Relaxed surfaces of Hf3CN2 (Immm)

Miller indices refer to the conventional cell with roughly a = 3.2 Å, b = 4.6 Å, c = 9.7 Å. A slab's termination, or an adsorbate's site, needn't be the most stable one. Unless it was free, the lattice is the bulk crystal's, which may come from another functional.

A (101) slab (3 C, 9 Hf and 6 N atoms), relaxed in RPBE with the first 10 atoms held:
18
Lattice="4.6022 0 0 -2.3011 5.1657 0 0 0 23.2501" pbc="T T F"
N 2.301 2.975 6.293
Hf 0 2.986 6.403
N 0 1.112 7.296
Hf 2.301 1.117 7.409
Hf 2.301 4.208 8.215
C 0 4.124 8.258
N 2.301 2.077 9.345
Hf 0 2.105 9.354
N 0 0 10.372
Hf 0 5.138 10.363
Hf 2.301 3.08 11.333
C 0 3.097 11.422
Hf 0 1.023 12.545
N 2.301 1.067 12.505
Hf 0 4.073 13.355
N 2.301 4.064 13.4
Hf 2.301 2.222 14.343
C 0 2.172 14.478

A (101) slab with CO added as an adsorbate (7 C, 18 Hf, 12 N and 1 O atoms), relaxed in RPBE with the first 20 atoms held:
38
Lattice="2.3011 5.1657 0 -6.9032 5.1657 0 0 0 23.2501" pbc="T T F"
C 0 2.187 6.253
C -2.301 7.353 6.253
Hf -2.301 2.235 6.378
Hf -4.602 7.401 6.378
N -2.301 4.08 7.321
N -4.602 9.246 7.321
Hf -4.602 4.087 7.383
Hf 0 4.087 7.383
Hf 0 1.047 8.193
N -4.602 6.246 8.227
Hf -2.301 6.212 8.193
N 0 6.246 8.227
Hf -2.301 3.107 9.345
C 0 3.107 9.345
Hf -4.602 8.272 9.345
C -2.301 8.272 9.345
N 0 0 10.378
Hf -4.602 5.138 10.387
Hf 0 5.138 10.387
N -2.301 5.166 10.378
Hf 0.048 2.091 11.327
N -2.306 2.051 11.414
N -4.605 7.235 11.394
Hf -2.353 7.276 11.364
C -4.615 4.113 12.447
C 0.002 4.11 12.482
Hf -2.315 4.18 12.549
Hf -4.59 9.329 12.542
Hf -0.046 6.287 13.315
N -0.015 1.095 13.402
N -2.271 6.243 13.427
Hf -4.551 6.121 13.577
Hf 0.025 2.932 14.311
N -2.22 2.939 14.382
N -4.668 8.199 14.361
Hf -2.343 8.235 14.449
C -4.526 5.125 15.501
O -4.55 4.211 16.352

A (101) slab with CO added as an adsorbate (7 C, 18 Hf, 12 N and 1 O atoms), relaxed in RPBE with the first 20 atoms held:
38
Lattice="2.3011 5.1657 0 -6.9032 5.1657 0 0 0 23.2501" pbc="T T F"
N -2.301 2.975 6.293
N -4.602 8.141 6.293
Hf 0 2.986 6.403
Hf -2.301 8.152 6.403
N 0 1.112 7.296
N -2.301 6.278 7.296
Hf -4.602 6.282 7.409
Hf 0 6.282 7.409
Hf -2.301 4.208 8.215
Hf -4.602 9.373 8.215
C -4.602 4.124 8.258
C 0 4.124 8.258
N -2.301 2.077 9.345
N -4.602 7.243 9.345
Hf 0 2.105 9.354
Hf -2.301 7.27 9.354
N 0 0 10.372
Hf -4.602 5.138 10.363
Hf 0 5.138 10.363
N -2.301 5.166 10.372
Hf -2.298 3.078 11.349
C -0.004 3.113 11.432
Hf -4.615 8.228 11.374
C -2.302 8.282 11.424
Hf 0.003 1.041 12.528
N -4.587 6.243 12.486
N -0.006 6.258 12.53
Hf -2.316 6.219 12.558
Hf -4.604 4.132 13.336
N -2.312 4.099 13.399
Hf -0.03 4.159 13.374
N -4.586 9.249 13.398
Hf -2.344 2.309 14.415
C 0.015 1.949 14.464
C -2.27 7.382 14.468
Hf -4.544 7.489 14.512
C 0.171 2.968 15.407
O 1.272 2.966 16.224

A (101) slab with CO added as an adsorbate (7 C, 18 Hf, 12 N and 1 O atoms), relaxed in RPBE with the first 20 atoms held:
38
Lattice="2.3011 5.1657 0 -6.9032 5.1657 0 0 0 23.2501" pbc="T T F"
C 0 2.187 6.253
C -2.301 7.353 6.253
Hf -2.301 2.235 6.378
Hf -4.602 7.401 6.378
N -2.301 4.08 7.321
N -4.602 9.246 7.321
Hf -4.602 4.087 7.383
Hf 0 4.087 7.383
Hf 0 1.047 8.193
N -4.602 6.246 8.227
Hf -2.301 6.212 8.193
N 0 6.246 8.227
Hf -2.301 3.107 9.345
C 0 3.107 9.345
Hf -4.602 8.272 9.345
C -2.301 8.272 9.345
N 0 0 10.378
Hf -4.602 5.138 10.387
Hf 0 5.138 10.387
N -2.301 5.166 10.378
Hf -2.282 7.271 11.328
N -2.298 2.056 11.43
Hf -0.021 2.13 11.357
N -4.607 7.224 11.41
C -4.599 4.119 12.484
C -0.008 4.146 12.451
Hf -2.297 4.206 12.538
Hf -4.608 9.383 12.531
Hf -4.654 6.298 13.318
N 0.008 1.075 13.433
Hf 0.05 6.238 13.417
N -2.314 6.277 13.409
Hf -2.301 8.122 14.311
N -2.36 2.998 14.389
Hf 0.002 3.071 14.374
N -4.55 8.138 14.402
C -0.052 4.694 15.91
O -0.116 5.449 16.815

A (010) slab (5 C, 15 Hf and 10 N atoms), relaxed in r2SCAN:
30
Lattice="3.2285 0 0 0 9.7046 0 0 0 24.1153" pbc="T T F"
N 1.614 1.579 7.491
C 1.614 4.852 7.455
N 1.614 8.126 7.491
Hf 0 0 7.604
Hf 0 3.259 7.606
Hf 0 6.445 7.606
C 0 0 9.758
Hf 1.614 1.59 9.812
N 0 3.243 9.756
Hf 1.614 4.852 9.8
N 0 6.462 9.756
Hf 1.614 8.114 9.812
Hf 0 0 12.058
N 1.614 1.613 12.058
Hf 0 3.267 12.058
C 1.614 4.852 12.058
Hf 0 6.437 12.058
N 1.614 8.091 12.058
Hf 1.614 1.59 14.304
Hf 1.614 4.852 14.315
Hf 1.614 8.114 14.304
C 0 0 14.357
N 0 3.243 14.359
N 0 6.462 14.359
Hf 0 0 16.511
Hf 0 3.259 16.509
Hf 0 6.445 16.509
N 1.614 1.579 16.624
N 1.614 8.126 16.624
C 1.614 4.852 16.66

A (010) slab with Hf6N4 beyond the crystal's formula (8 C, 30 Hf and 20 N atoms), relaxed in r2SCAN:
58
Lattice="6.4569 0 0 0 9.7046 0 0 0 24.1153" pbc="T T F"
C 1.614 4.852 7.415
N 1.614 1.627 7.495
N 4.843 1.604 7.472
N 1.614 8.078 7.495
N 4.843 8.101 7.472
Hf 3.245 0 7.609
Hf 6.44 0 7.609
Hf 0.06 3.187 7.61
Hf 3.169 3.187 7.61
Hf 0.06 6.518 7.61
Hf 3.169 6.518 7.61
C 3.231 0 9.768
C 6.454 0 9.768
Hf 1.614 1.61 9.814
Hf 4.843 1.613 9.802
N 0 3.226 9.775
N 3.228 3.226 9.775
Hf 1.614 4.852 9.788
Hf 4.843 4.852 9.816
N 0 6.479 9.775
N 3.228 6.479 9.775
Hf 1.614 8.094 9.814
Hf 4.843 8.092 9.802
N 4.843 1.608 12.046
N 4.843 8.096 12.046
Hf 0 0 12.058
Hf 3.228 0 12.058
N 1.614 1.608 12.069
Hf 0 3.255 12.058
Hf 3.228 3.255 12.058
C 1.614 4.852 12.065
C 4.843 4.852 12.051
Hf 0 6.449 12.058
Hf 3.228 6.449 12.058
N 1.614 8.096 12.069
C 0.003 0 14.348
C 3.226 0 14.348
Hf 1.614 1.613 14.313
Hf 4.843 1.61 14.302
N 0 3.226 14.341
N 3.229 3.226 14.341
Hf 1.614 4.852 14.299
Hf 4.843 4.852 14.327
N 0 6.479 14.341
N 3.229 6.479 14.341
Hf 1.614 8.092 14.313
Hf 4.843 8.094 14.302
Hf 0.017 0 16.506
Hf 3.211 0 16.506
Hf 3.288 3.187 16.505
Hf 6.397 3.187 16.505
Hf 3.288 6.518 16.505
Hf 6.397 6.518 16.505
N 1.614 1.604 16.644
N 4.843 1.627 16.621
N 1.614 8.101 16.644
N 4.843 8.078 16.621
C 4.843 4.852 16.7

A (010) slab with Hf2N4 beyond the crystal's formula (8 C, 26 Hf and 20 N atoms), relaxed in r2SCAN:
54
Lattice="3.2285 0 0 0 19.4092 0 0 0 24.1153" pbc="T T F"
N 1.614 11.401 7.531
C 1.614 14.557 7.465
N 1.614 17.712 7.531
Hf 0 0.001 7.564
N 1.614 1.264 7.601
N 1.614 8.44 7.601
Hf 0 9.704 7.564
Hf 0 12.968 7.602
Hf 0 16.146 7.602
Hf 1.614 1.69 9.611
Hf 1.614 8.015 9.611
C 0 0.009 9.747
C 0 9.695 9.747
N 0 12.942 9.714
N 0 16.172 9.714
N 0 3.295 9.824
N 0 6.41 9.824
Hf 1.614 11.306 9.815
Hf 1.614 14.557 9.812
Hf 1.614 17.808 9.815
Hf 1.614 4.852 9.911
N 1.614 1.591 12.027
C 1.614 4.852 12.027
N 1.614 8.113 12.027
Hf 0 12.943 12.008
Hf 0 16.171 12.008
Hf 0 0 12.058
Hf 0 3.238 12.108
Hf 0 6.466 12.108
Hf 0 9.705 12.058
N 1.614 11.296 12.088
C 1.614 14.557 12.088
N 1.614 17.818 12.088
Hf 1.614 14.557 14.205
Hf 1.614 1.601 14.3
Hf 1.614 4.852 14.303
Hf 1.614 8.103 14.3
N 0 13 14.291
N 0 16.114 14.291
N 0 3.238 14.401
N 0 6.467 14.401
C 0 9.714 14.369
C 0 19.4 14.369
Hf 1.614 11.394 14.505
Hf 1.614 17.719 14.505
Hf 0 3.264 16.513
Hf 0 6.441 16.513
N 1.614 10.969 16.514
N 1.614 18.145 16.514
Hf 0 -0.001 16.551
N 1.614 1.697 16.584
N 1.614 8.008 16.584
Hf 0 9.705 16.551
C 1.614 4.852 16.65

A (010) slab with Hf6N4 beyond the crystal's formula (3 C, 15 Hf and 10 N atoms), relaxed in r2SCAN:
28
Lattice="3.2285 0 0 0 9.7046 0 0 0 24.1153" pbc="T T F"
N 1.614 1.635 7.458
N 1.614 8.07 7.458
Hf 0 0 7.607
Hf 0 3.153 7.599
Hf 0 6.552 7.599
C 0 0 9.782
Hf 1.614 1.628 9.79
N 0 3.214 9.814
Hf 1.614 4.852 9.753
N 0 6.49 9.814
Hf 1.614 8.076 9.79
Hf 0 0 12.058
N 1.614 1.614 12.058
Hf 0 3.26 12.058
C 1.614 4.852 12.058
Hf 0 6.444 12.058
N 1.614 8.09 12.058
C 0 0 14.334
Hf 1.614 1.628 14.325
N 0 3.214 14.301
N 0 6.49 14.301
Hf 1.614 8.076 14.325
Hf 1.614 4.852 14.362
Hf 0 0 16.508
Hf 0 3.153 16.516
Hf 0 6.552 16.516
N 1.614 1.635 16.657
N 1.614 8.07 16.657

A (010) slab with F added as an adsorbate (8 C, 1 F, 24 Hf and 16 N atoms), relaxed in r2SCAN with the first 24 atoms held:
49
Lattice="6.4569 0 0 0 9.7046 0 0 0 21.8365" pbc="T T F"
C 1.614 4.852 6.201
C 4.843 4.852 6.201
N 1.614 1.582 6.263
N 4.843 1.582 6.263
Hf 0 3.259 6.342
Hf 3.228 3.259 6.342
Hf 0 6.446 6.342
Hf 3.228 6.446 6.342
N 1.614 8.122 6.263
N 4.843 8.122 6.263
Hf 0 0 6.375
Hf 3.228 0 6.375
N 0 3.243 8.424
N 3.228 3.243 8.424
N 0 6.461 8.424
N 3.228 6.461 8.424
C 0 0 8.482
C 3.228 0 8.482
Hf 1.614 1.585 8.597
Hf 4.843 1.585 8.597
Hf 1.614 4.852 8.569
Hf 4.843 4.852 8.569
Hf 1.614 8.12 8.597
Hf 4.843 8.12 8.597
Hf 0 0 10.771
Hf 3.228 0 10.771
Hf 0.016 3.282 10.754
Hf 3.212 3.282 10.754
Hf 0.017 6.423 10.754
Hf 3.212 6.423 10.754
N 1.614 1.613 10.917
N 4.843 1.607 10.913
C 1.614 4.853 10.876
C 4.843 4.853 10.861
N 1.614 8.093 10.917
N 4.843 8.098 10.913
Hf 1.614 1.598 13.004
Hf 4.843 1.601 12.996
N 3.244 3.25 13.045
N 6.441 3.251 13.045
Hf 4.843 4.853 12.97
N 3.243 6.455 13.045
N 6.442 6.455 13.045
Hf 1.614 8.108 13.004
Hf 4.843 8.105 12.996
C 0.002 0.001 13.125
C 3.227 0.001 13.125
Hf 1.614 4.853 13.197
F 1.616 4.852 15.158

A (010) slab with F added as an adsorbate (8 C, 1 F, 24 Hf and 16 N atoms), relaxed in r2SCAN with the first 24 atoms held:
49
Lattice="6.4569 0 0 0 9.7046 0 0 0 21.8365" pbc="T T F"
C 1.614 4.852 6.201
C 4.843 4.852 6.201
N 1.614 1.582 6.263
N 4.843 1.582 6.263
Hf 0 3.259 6.342
Hf 3.228 3.259 6.342
Hf 0 6.446 6.342
Hf 3.228 6.446 6.342
N 1.614 8.122 6.263
N 4.843 8.122 6.263
Hf 0 0 6.375
Hf 3.228 0 6.375
N 0 3.243 8.424
N 3.228 3.243 8.424
N 0 6.461 8.424
N 3.228 6.461 8.424
C 0 0 8.482
C 3.228 0 8.482
Hf 1.614 1.585 8.597
Hf 4.843 1.585 8.597
Hf 1.614 4.852 8.569
Hf 4.843 4.852 8.569
Hf 1.614 8.12 8.597
Hf 4.843 8.12 8.597
Hf 3.231 6.438 10.736
Hf 6.455 6.438 10.736
Hf 0.023 0.025 10.784
Hf 3.206 0.025 10.784
Hf 0.015 3.246 10.757
Hf 3.214 3.246 10.757
N 1.614 1.613 10.917
N 4.843 1.609 10.92
C 4.843 4.847 10.854
C 1.614 4.851 10.86
N 1.614 8.097 10.916
N 4.843 8.095 10.91
Hf 4.843 1.593 13.007
N 3.245 3.275 13.031
N 6.44 3.275 13.031
Hf 1.614 4.845 12.968
Hf 4.843 4.845 12.958
Hf 1.614 8.097 13.001
Hf 4.843 8.106 12.993
N 0.003 6.433 13.063
N 3.226 6.433 13.063
C 3.237 9.688 13.122
C 6.448 9.688 13.122
Hf 1.614 1.593 13.295
F 1.614 1.919 15.21

A (103) slab (4 C, 12 Hf and 8 N atoms), relaxed in r2SCAN:
24
Lattice="4.5577 0 0 -2.2788 6.8554 0 0 0 21.9029" pbc="T T F"
N 2.279 0.007 7.543
C 0 2.314 7.472
N 2.279 4.583 7.538
Hf 0 0.029 7.63
Hf 2.279 2.299 7.634
Hf 0 4.567 7.642
C 0 0.016 9.749
N 2.279 2.307 9.737
N 0 4.58 9.728
Hf 2.279 0.019 9.871
Hf 0 2.279 9.86
Hf 2.279 4.606 9.87
Hf 2.279 2.323 12.043
Hf 0 4.583 12.032
Hf 2.279 6.852 12.033
N 2.279 0.022 12.174
N 0 2.295 12.166
C 2.279 4.586 12.154
Hf 2.279 0.035 14.26
Hf 0 2.303 14.269
Hf 2.279 4.573 14.273
N 0 0.019 14.365
C 2.279 2.288 14.431
N 0 4.595 14.36

A (103) slab with F added as an adsorbate (8 C, 1 F, 24 Hf and 16 N atoms), relaxed in r2SCAN with the first 24 atoms held:
49
Lattice="2.2788 6.8554 0 -9.1153 0 0 0 0 21.9029" pbc="T T F"
C -4.558 2.314 6.222
C 0 2.314 6.222
N -6.836 0.007 6.293
N -2.279 0.007 6.293
N -6.836 4.583 6.288
N -2.279 4.583 6.288
Hf -4.558 0.029 6.38
Hf 0 0.029 6.38
Hf -6.836 2.299 6.384
Hf -2.279 2.299 6.384
Hf -4.558 4.567 6.392
Hf 0 4.567 6.392
C -4.558 0.016 8.499
C 0 0.016 8.499
N -6.836 2.307 8.487
N -2.279 2.307 8.487
N -4.558 4.58 8.478
N 0 4.58 8.478
Hf -6.836 0.019 8.621
Hf -2.279 0.019 8.621
Hf -4.558 2.279 8.61
Hf 0 2.279 8.61
Hf -6.836 4.606 8.62
Hf -2.279 4.606 8.62
Hf -4.52 0 10.797
Hf -6.841 2.318 10.796
Hf -2.276 2.295 10.812
Hf -4.554 4.59 10.787
Hf -0.002 4.609 10.803
Hf 2.242 6.854 10.798
N -6.836 0.022 10.946
N -2.279 0.014 10.949
N -4.558 2.299 10.936
N -0.001 2.295 10.934
C -6.835 4.582 10.912
C -2.279 4.582 10.911
Hf -6.836 0.035 13.023
Hf -4.559 2.307 13.037
Hf 0.002 2.307 13.034
Hf -6.838 4.574 13.033
Hf -2.277 4.572 13.03
N -9.101 0.023 13.092
N -4.571 0.029 13.093
N -4.558 4.598 13.105
N -0.001 4.572 13.06
C -6.836 2.292 13.171
C -2.279 2.308 13.156
Hf -2.28 0.037 13.314
F 0.004 6.67 15.241
